Monoclinic Zr2TaNb2Fe from first principles

This crystal was derived from Zr2Nb3Fe (R-3m; itself a constructed crystal) by replacing 33.3% of the Nb by Ta in an ordered pattern.

r2SCAN: meta-GGA DFT (VASP), gave the structure
HSE06: hybrid DFT (VASP), at the r2SCAN geometry
PBEsol: plane-wave DFT (VASP), relaxed for itself
MACE-MPA-0: machine-learned potential, relaxed for itself

Computing times, on virtual CPUs of a shared Intel Xeon server
Method | k-points | One run
r2SCAN (VASP) | 8×8×8 | not given
r2SCAN (GPAW) | 8×8×8 | 7.3 min on 8 CPUs
PBEsol (VASP) | 8×8×8 | not given
TPSS (VASP) | 8×8×8 | not given
HSE06 (VASP) | 6×6×6 | not given
MACE-MPA-0 | n/a | under 1 s on 1 CPU
One run is the wall time to compute the 6-atom cell from scratch, at fixed geometry with those k-points, plus any analysis of its bands, orbitals and charges, which differs between methods. HSE06 (VASP) takes its exact exchange from every second k-point along each axis.

The properties listed below are for a state with no moment on Fe. HSE06 tends to make a metal's bands too wide and its moments too large, so a GGA is often nearer to measurement. The density of states is a broadened average over interpolated bands, and can be 20% or more from the value at the Fermi level itself.

The crystal is monoclinic (C2/m). Its primitive cell in POSCAR format:
Zr2TaNb2Fe
1.0
2.7909 1.6309 4.0911
-2.7909 1.6309 4.0911
0 -3.2505 4.0869
Fe Zr Ta Nb
1 2 1 2
Direct
0 0 0
0.3751 0.3751 0.3746
0.6249 0.6249 0.6254
0 0 0.5
0.5 0 0
0 0.5 0

At 0 K, MACE-MPA-0 finds no imaginary vibration in a supercell of 48 atoms.

Property | Method and value
Formation energy (eV/atom) | r2SCAN gives 0.000, PBEsol gives −0.088, MACE-MPA-0 gives −0.023
Volume per atom (Å³) | r2SCAN gives 18.57, PBEsol gives 18.06, MACE-MPA-0 gives 18.66
Bulk modulus (GPa) | MACE-MPA-0 gives 141
Density of states within 0.4 eV of E_F (states/eV per atom) | r2SCAN gives 0.83, HSE06 gives 0.58, PBEsol gives 0.90

It has no band gap in r2SCAN. It has none in HSE06 either.